Relaxed structures from a DFT study of these cases:
- In in place of one Si atom in the top plane of the Si-terminated IrSi(011) surface; axes b < a < c
- In in place of one Si atom 1.5 Å below the Si-terminated IrSi(011) surface; axes b < a < c
- In in place of one Si atom 2.7 Å below the Si-terminated IrSi(011) surface; axes b < a < c
- In in place of one Si atom 4.5 Å below the Si-terminated IrSi(011) surface; axes b < a < c

They can include metastable forms, forms that only their symmetry keeps from distorting, and reference structures, such as a clean host or a free molecule. Many lattices were held, and may come from another functional. Learned potentials proposed many of the starting structures, and made any amorphous part.

A slab (1 In, 32 Ir and 31 Si atoms), relaxed in rev-vdW-DF2 with the first 20 atoms held:
64
Lattice="9.0045 0 0 -2.1388 8.7468 0 0 0 24.1" pbc="T T F"
Si 1.628 0.965 5.5
Si 7.384 2.563 5.5
Si 5.061 5.339 5.5
Si 1.812 6.936 5.5
Ir 3.87 0.513 6.288
Ir 8.356 0.492 6.288
Ir 2.784 4.865 6.288
Ir 7.303 4.887 6.288
Ir 0.675 2.987 6.55
Ir 5.194 3.008 6.55
Ir -0.377 7.381 6.55
Ir 4.108 7.36 6.55
Si 6.166 0.937 7.338
Si 2.918 2.535 7.338
Si 0.594 5.311 7.338
Si 6.351 6.908 7.338
Si 2.835 0.018 8.418
Si 8.591 1.615 8.418
Si 6.268 4.391 8.418
Si 3.02 5.989 8.418
Ir -0.475 3.931 9.24
Ir 4 3.91 9.24
Ir -1.573 8.285 9.247
Ir 2.961 8.302 9.244
Ir 6.414 2.068 9.438
Ir 1.881 2.025 9.471
Ir 0.85 6.436 9.472
Ir 5.32 6.407 9.48
Si 4.151 1.589 10.201
Si 1.792 4.34 10.24
Si -1.42 5.967 10.218
Si 5.227 8.742 10.248
Si 0.72 0.72 11.341
Si 7.427 3.484 11.334
Si 4.151 5.125 11.328
Si 1.846 7.874 11.339
Ir 5.121 3.034 12.043
Ir -0.437 7.397 12.118
Ir 3.012 1.159 12.25
Ir 0.653 3.032 12.169
Ir 4.072 7.432 12.157
Ir 7.531 1.179 12.332
Ir 6.451 5.523 12.269
Ir 1.954 5.554 12.306
Si 2.938 3.468 13.094
Si 6.381 7.853 13.11
Si 5.236 0.738 13.171
Si -0.321 5.054 13.158
Si 5.425 4.13 14.21
Si 3.008 6.86 14.294
Si -0.11 8.538 14.263
Si -0.38 2.536 14.358
Ir 1.957 2.068 14.856
Ir 0.718 6.408 14.89
Ir 5.351 6.507 14.864
Ir 6.347 1.991 15.007
Ir 3.274 4.583 15.119
Ir 8.803 0.227 15.174
Ir 7.556 4.548 15.176
Ir 4.25 0.155 15.274
Si 4.153 2.516 15.815
Si -1.416 6.883 15.808
Si 4.377 8.458 15.809
In 0.917 4.112 16.432

A slab (1 In, 32 Ir and 31 Si atoms), relaxed in rev-vdW-DF2 with the first 20 atoms held:
64
Lattice="9.0045 0 0 -2.1388 8.7468 0 0 0 24.1" pbc="T T F"
Si 1.628 0.965 5.5
Si 7.384 2.563 5.5
Si 5.061 5.339 5.5
Si 1.812 6.936 5.5
Ir 3.87 0.513 6.288
Ir 8.356 0.492 6.288
Ir 2.784 4.865 6.288
Ir 7.303 4.887 6.288
Ir 0.675 2.987 6.55
Ir 5.194 3.008 6.55
Ir -0.377 7.381 6.55
Ir 4.108 7.36 6.55
Si 6.166 0.937 7.338
Si 2.918 2.535 7.338
Si 0.594 5.311 7.338
Si 6.351 6.908 7.338
Si 2.835 0.018 8.418
Si 8.591 1.615 8.418
Si 6.268 4.391 8.418
Si 3.02 5.989 8.418
Ir -0.484 3.937 9.235
Ir 4.003 3.894 9.238
Ir -1.575 8.277 9.231
Ir 2.947 8.305 9.272
Ir 1.876 2.019 9.436
Ir 6.404 2.06 9.461
Ir 0.849 6.432 9.464
Ir 5.313 6.394 9.459
Si 4.113 1.589 10.249
Si 1.805 4.332 10.204
Si 5.239 8.717 10.217
Si -1.421 5.99 10.25
Si 7.377 3.48 11.316
Si 4.157 5.076 11.333
Si 0.756 0.668 11.365
Si 1.823 7.845 11.367
Ir 0.633 3.025 12.029
Ir 5.116 3.001 12.108
Ir 4.083 7.406 12.097
Ir -0.432 7.33 12.152
Ir 2.994 1.116 12.294
Ir 7.536 1.145 12.286
Ir 1.957 5.523 12.28
Ir 6.431 5.5 12.291
Si 5.232 0.681 13.114
Si -0.303 5.046 13.074
Si 6.425 7.874 13.14
Si 2.867 3.404 13.151
Si -0.314 2.441 14.212
Si 5.414 4.161 14.232
Si 3.016 6.873 14.219
Ir 6.354 2.011 14.857
Ir 0.772 6.377 14.881
Ir 5.321 6.5 14.852
Ir 7.672 4.5 15.111
Ir 4.301 0.12 15.249
Ir 1.857 2.129 15.173
Ir 3.226 4.596 15.159
Ir 8.754 0.251 15.27
Si -1.431 6.857 15.482
Si 4.202 2.509 15.749
Si 0.906 4.162 15.794
Si 4.372 8.488 15.811
In -0.02 8.714 16.783

A slab (1 In, 32 Ir and 31 Si atoms), relaxed in rev-vdW-DF2 with the first 20 atoms held:
64
Lattice="9.0045 0 0 -2.1388 8.7468 0 0 0 24.1" pbc="T T F"
Si 1.628 0.965 5.5
Si 7.384 2.563 5.5
Si 5.061 5.339 5.5
Si 1.812 6.936 5.5
Ir 3.87 0.513 6.288
Ir 8.356 0.492 6.288
Ir 2.784 4.865 6.288
Ir 7.303 4.887 6.288
Ir 0.675 2.987 6.55
Ir 5.194 3.008 6.55
Ir -0.377 7.381 6.55
Ir 4.108 7.36 6.55
Si 6.166 0.937 7.338
Si 2.918 2.535 7.338
Si 0.594 5.311 7.338
Si 6.351 6.908 7.338
Si 2.835 0.018 8.418
Si 8.591 1.615 8.418
Si 6.268 4.391 8.418
Si 3.02 5.989 8.418
Ir -0.475 3.933 9.235
Ir -1.572 8.285 9.245
Ir 2.96 8.313 9.221
Ir 4.001 3.93 9.264
Ir 6.428 2.069 9.446
Ir 0.842 6.443 9.395
Ir 1.889 2.052 9.473
Ir 5.31 6.414 9.475
Si 4.177 1.605 10.181
Si -1.446 5.921 10.19
Si 1.799 4.399 10.301
Si 5.221 8.727 10.281
Si 0.76 0.736 11.343
Si 1.908 7.807 11.332
Si 7.469 3.461 11.364
Si 4.204 5.073 11.387
Ir -0.428 7.34 11.861
Ir 5.189 3.008 12.118
Ir 3.073 1.175 12.196
Ir 0.682 3.028 12.16
Ir 4.095 7.375 12.237
Ir 6.514 5.496 12.325
Ir 7.591 1.116 12.376
Ir 2.023 5.49 12.466
Si 6.452 7.802 13.205
Si 5.28 0.68 13.27
Si 2.988 3.381 13.265
Si -0.243 5.085 13.261
In 0.215 8.335 14.209
Si -0.12 2.336 14.343
Si 5.67 3.998 14.295
Si 3.248 6.709 14.423
Ir 5.612 6.324 15.033
Ir 6.608 1.868 15.07
Ir 2.142 2.019 15.228
Ir -0.018 0.084 15.345
Ir 3.497 4.447 15.308
Ir 7.882 4.361 15.341
Ir 1.072 6.12 15.326
Ir 2.462 8.738 15.515
Si 4.434 2.368 15.912
Si -1.176 6.709 15.929
Si 1.13 3.906 16.021
Si 4.664 8.302 15.955

A slab (1 In, 32 Ir and 31 Si atoms), relaxed in rev-vdW-DF2 with the first 20 atoms held:
64
Lattice="9.0045 0 0 -2.1388 8.7468 0 0 0 24.1" pbc="T T F"
Si 1.628 0.965 5.5
Si 7.384 2.563 5.5
Si 5.061 5.339 5.5
Si 1.812 6.936 5.5
Ir 3.87 0.513 6.288
Ir 8.356 0.492 6.288
Ir 2.784 4.865 6.288
Ir 7.303 4.887 6.288
Ir 0.675 2.987 6.55
Ir 5.194 3.008 6.55
Ir -0.377 7.381 6.55
Ir 4.108 7.36 6.55
Si 6.166 0.937 7.338
Si 2.918 2.535 7.338
Si 0.594 5.311 7.338
Si 6.351 6.908 7.338
Si 2.835 0.018 8.418
Si 8.591 1.615 8.418
Si 6.268 4.391 8.418
Si 3.02 5.989 8.418
Ir -0.482 3.931 9.242
Ir 4 3.913 9.232
Ir -1.583 8.28 9.226
Ir 2.95 8.314 9.224
Ir 6.394 2.075 9.435
Ir 5.313 6.406 9.44
Ir 1.903 2.005 9.457
Ir 0.835 6.433 9.478
Si 1.817 4.316 10.226
Si 4.149 1.61 10.285
Si 7.544 5.964 10.303
Si 5.239 8.736 10.266
Si 7.421 3.421 11.327
Si 1.917 7.813 11.321
Si 0.826 0.62 11.357
Si 4.259 5.011 11.362
Ir 0.62 2.988 11.994
Ir 4.167 7.334 12.138
Ir 5.277 2.918 12.196
Ir 1.978 5.594 12.211
Ir -0.386 7.321 12.229
Ir 3.148 0.971 12.363
Ir 7.659 1.026 12.394
Ir 6.543 5.418 12.441
Si 5.387 0.609 13.206
Si -0.183 4.973 13.17
Si 6.438 7.734 13.271
In 2.892 3.407 13.382
Si -0.078 2.318 14.308
Si 3.273 6.625 14.33
Si 5.608 4.005 14.419
Si 0.072 8.408 14.392
Ir 6.581 1.854 15.026
Ir 1.008 6.198 14.991
Ir 5.567 6.298 15.171
Ir 4.459 0.003 15.274
Ir 7.908 4.362 15.252
Ir -0.007 0.065 15.357
Ir 2.101 1.88 15.453
Ir 3.464 4.484 15.694
Si -1.165 6.708 15.887
Si 4.551 8.312 15.873
Si 4.425 2.335 15.985
Si 1.124 3.959 15.995

A slab (1 In, 32 Ir and 31 Si atoms), relaxed in rev-vdW-DF2 with the first 20 atoms held:
64
Lattice="9.0045 0 0 -2.1388 8.7468 0 0 0 24.1" pbc="T T F"
Si 1.628 0.965 5.5
Si 7.384 2.563 5.5
Si 5.061 5.339 5.5
Si 1.812 6.936 5.5
Ir 3.87 0.513 6.288
Ir 8.356 0.492 6.288
Ir 2.784 4.865 6.288
Ir 7.303 4.887 6.288
Ir 0.675 2.987 6.55
Ir 5.194 3.008 6.55
Ir -0.377 7.381 6.55
Ir 4.108 7.36 6.55
Si 6.166 0.937 7.338
Si 2.918 2.535 7.338
Si 0.594 5.311 7.338
Si 6.351 6.908 7.338
Si 2.835 0.018 8.418
Si 8.591 1.615 8.418
Si 6.268 4.391 8.418
Si 3.02 5.989 8.418
Ir -1.621 8.252 9.023
Ir -0.51 3.932 9.239
Ir 4.004 3.928 9.25
Ir 2.904 8.296 9.25
Ir 1.876 2.088 9.357
Ir 6.406 2.021 9.46
Ir 0.824 6.424 9.473
Ir 5.31 6.406 9.472
Si -1.417 5.971 10.345
Si 5.256 8.716 10.345
Si 4.095 1.56 10.374
Si 1.809 4.357 10.362
In 1.125 0.473 11.364
Si 7.686 3.264 11.387
Si 4.442 4.913 11.388
Si 2.136 7.625 11.418
Ir 5.404 2.852 12.215
Ir 4.369 7.199 12.304
Ir 0.866 2.915 12.394
Ir -0.032 7.029 12.426
Ir 7.774 0.949 12.534
Ir 2.31 5.28 12.519
Ir 6.772 5.291 12.471
Ir 3.474 0.869 12.618
Si 3.228 3.212 13.304
Si 6.651 7.584 13.319
Si 5.637 0.504 13.409
Si -0.049 4.831 13.402
Si 5.792 3.832 14.431
Si -0.065 2.194 14.507
Si 3.395 6.588 14.462
Si 0.212 8.263 14.499
Ir 2.265 1.836 15.15
Ir 5.71 6.173 15.15
Ir 1.121 6.095 15.182
Ir 6.715 1.714 15.309
Ir 3.56 4.322 15.371
Ir 2.439 8.627 15.437
Ir -2.016 8.678 15.391
Ir -1.018 4.243 15.477
Si 4.509 2.244 16.001
Si 1.27 3.822 16.002
Si -1.057 6.6 16.009
Si 4.697 8.148 16.03
